Relaxed crystal structures

CuCdSCl (Pmmn), relaxed in r2SCAN+rVV10:
{"group": "Pmmn", "origin": 1, "cell": {"a": 3.978, "b": 3.872, "c": 11.243}, "sites": [["Cu", "2a", 0, 0, 0.9721], ["Cd", "2a", 0, 0, 0.269], ["S", "2b", 0, 0.5, 0.1219], ["Cl", "2b", 0, 0.5, 0.5995]]}

Cd4(SH)S3Cl (P21/m), relaxed in r2SCAN+rVV10:
{"group": "P2_1/m", "cell": {"a": 4.156, "b": 4.146, "c": 27.568, "beta": 88.82}, "sites": [["H", "2e", 0.5921, 0.25, 0.0325], ["S", "2e", 0.2809, 0.25, 0.047], ["Cd", "2e", 0.3071, 0.75, 0.1005], ["S", "2e", 0.7985, 0.75, 0.1531], ["Cd", "2e", 0.7894, 0.25, 0.206], ["S", "2e", 0.2824, 0.25, 0.2586], ["Cd", "2e", 0.2754, 0.75, 0.3115], ["S", "2e", 0.7682, 0.75, 0.3641], ["Cd", "2e", 0.7614, 0.25, 0.4163], ["Cl", "2e", 0.2546, 0.25, 0.4661]]}

Cd4S3Br2 (I-4m2), relaxed in r2SCAN+rVV10:
{"group": "I-4m2", "cell": {"a": 4.134, "c": 29.042}, "sites": [["S", "2a", 0, 0, 0], ["Cd", "4f", 0, 0.5, 0.0504], ["S", "4e", 0, 0, 0.6007], ["Cd", "4f", 0, 0.5, 0.8492], ["Br", "4e", 0, 0, 0.2061]]}

Cd4(SH)S3Br (P21/m), relaxed in r2SCAN+rVV10:
{"group": "P2_1/m", "cell": {"a": 4.135, "b": 4.13, "c": 28.809, "beta": 88.81}, "sites": [["H", "2e", 0.5939, 0.25, 0.0309], ["S", "2e", 0.282, 0.25, 0.0453], ["Cd", "2e", 0.3111, 0.75, 0.0967], ["S", "2e", 0.8021, 0.75, 0.1474], ["Cd", "2e", 0.7927, 0.25, 0.1983], ["S", "2e", 0.2855, 0.25, 0.249], ["Cd", "2e", 0.2783, 0.75, 0.2999], ["S", "2e", 0.771, 0.75, 0.3506], ["Cd", "2e", 0.7638, 0.25, 0.4012], ["Br", "2e", 0.2558, 0.25, 0.4568]]}

Cd2Zn2(SH)S3Br (P21/m), relaxed in r2SCAN+rVV10:
{"group": "P2_1/m", "cell": {"a": 3.928, "b": 3.94, "c": 28.572, "beta": 88.71}, "sites": [["H", "2e", 0.6142, 0.25, 0.0318], ["S", "2e", 0.2928, 0.25, 0.0493], ["Zn", "2e", 0.3159, 0.75, 0.0944], ["S", "2e", 0.8081, 0.75, 0.1392], ["Zn", "2e", 0.8006, 0.25, 0.184], ["S", "2e", 0.2933, 0.25, 0.2288], ["Cd", "2e", 0.2838, 0.75, 0.2836], ["S", "2e", 0.7749, 0.75, 0.3385], ["Cd", "2e", 0.7664, 0.25, 0.393], ["Br", "2e", 0.2567, 0.25, 0.4528]]}

Cd2(SH)SBr (P21/m), relaxed in r2SCAN+rVV10:
{"group": "P2_1/m", "cell": {"a": 4.135, "b": 4.126, "c": 17.125, "beta": 87.99}, "sites": [["H", "2e", 0.5915, 0.25, 0.052], ["S", "2e", 0.2782, 0.25, 0.0763], ["Cd", "2e", 0.3027, 0.75, 0.1629], ["S", "2e", 0.7885, 0.75, 0.2483], ["Cd", "2e", 0.7743, 0.25, 0.3335], ["Br", "2e", 0.2608, 0.25, 0.4272]]}

Cd4S3Cl2 (I-4m2), relaxed in r2SCAN+rVV10:
{"group": "I-4m2", "cell": {"a": 4.139, "c": 27.055}, "sites": [["S", "2a", 0, 0, 0], ["Cd", "4f", 0, 0.5, 0.054], ["S", "4e", 0, 0, 0.6079], ["Cd", "4f", 0, 0.5, 0.8388], ["Cl", "4e", 0, 0, 0.2126]]}

Cd3(SH)S2Cl (C2/c), relaxed in r2SCAN+rVV10:
{"group": "C2/c", "cell": {"a": 5.839, "b": 5.839, "c": 44.459, "beta": 96.45}, "sites": [["H", "8f", 0.1915, 0.4244, 0.0201], ["S", "8f", 0.0447, 0.2694, 0.0296], ["Cd", "8f", 0.8421, 0.5382, 0.0631], ["S", "8f", 0.1195, 0.7874, 0.0962], ["Cd", "8f", 0.3968, 0.5364, 0.1294], ["S", "8f", 0.1753, 0.2864, 0.1625], ["Cd", "8f", 0.9534, 0.5365, 0.1953], ["Cl", "8f", 0.2302, 0.7868, 0.227]]}

Cd3(SH)S2Cl (C2/c), relaxed in r2SCAN:
{"group": "C2/c", "cell": {"a": 5.858, "b": 5.857, "c": 45.812, "beta": 95.81}, "sites": [["H", "8f", 0.1996, 0.4317, 0.0214], ["S", "8f", 0.0564, 0.2801, 0.032], ["Cd", "8f", 0.8555, 0.5535, 0.0644], ["S", "8f", 0.1299, 0.802, 0.0968], ["Cd", "8f", 0.404, 0.5505, 0.1291], ["S", "8f", 0.1797, 0.3006, 0.1614], ["Cd", "8f", 0.9551, 0.5507, 0.1934], ["Cl", "8f", 0.2298, 0.8005, 0.2242]]}

Cd3(SH)S2Cl (P21/m), relaxed in r2SCAN+rVV10:
{"group": "P2_1/m", "cell": {"a": 4.172, "b": 4.151, "c": 21.582, "beta": 88.58}, "sites": [["H", "2e", 0.5893, 0.25, 0.0413], ["S", "2e", 0.2779, 0.25, 0.0593], ["Cd", "2e", 0.3001, 0.75, 0.1274], ["S", "2e", 0.7903, 0.75, 0.1942], ["Cd", "2e", 0.7805, 0.25, 0.2616], ["S", "2e", 0.272, 0.25, 0.3283], ["Cd", "2e", 0.2636, 0.75, 0.3949], ["Cl", "2e", 0.7555, 0.75, 0.4579]]}

Cd3(SH)S2Cl (Pmn21), relaxed in r2SCAN+rVV10:
{"group": "Pmn2_1", "cell": {"a": 8.342, "b": 7.063, "c": 6.401}, "sites": [["Cd", "4b", 0.255, 0.3651, 0], ["Cd", "2a", 0, 0.1916, 0.4444], ["S", "2a", 0, 0.8271, 0.373], ["H", "2a", 0, 0.8126, 0.1624], ["Cl", "2a", 0, 0.1786, 0.87], ["S", "4b", 0.2261, 0.6964, 0.8827]]}

Cd3(SH)S2Cl (Pm), relaxed in r2SCAN+rVV10:
{"group": "Pm", "cell": {"a": 4.11, "b": 4.164, "c": 10.973, "beta": 88.45}, "sites": [["H", "1a", 0.59, 0, 0], ["S", "1a", 0.2836, 0, 0.0464], ["Cd", "1b", 0.3274, 0.5, 0.1759], ["S", "1b", 0.8141, 0.5, 0.3129], ["Cd", "1a", 0.8001, 0, 0.4423], ["S", "1a", 0.2907, 0, 0.5793], ["Cd", "1b", 0.2828, 0.5, 0.7071], ["Cl", "1b", 0.7732, 0.5, 0.8385]]}
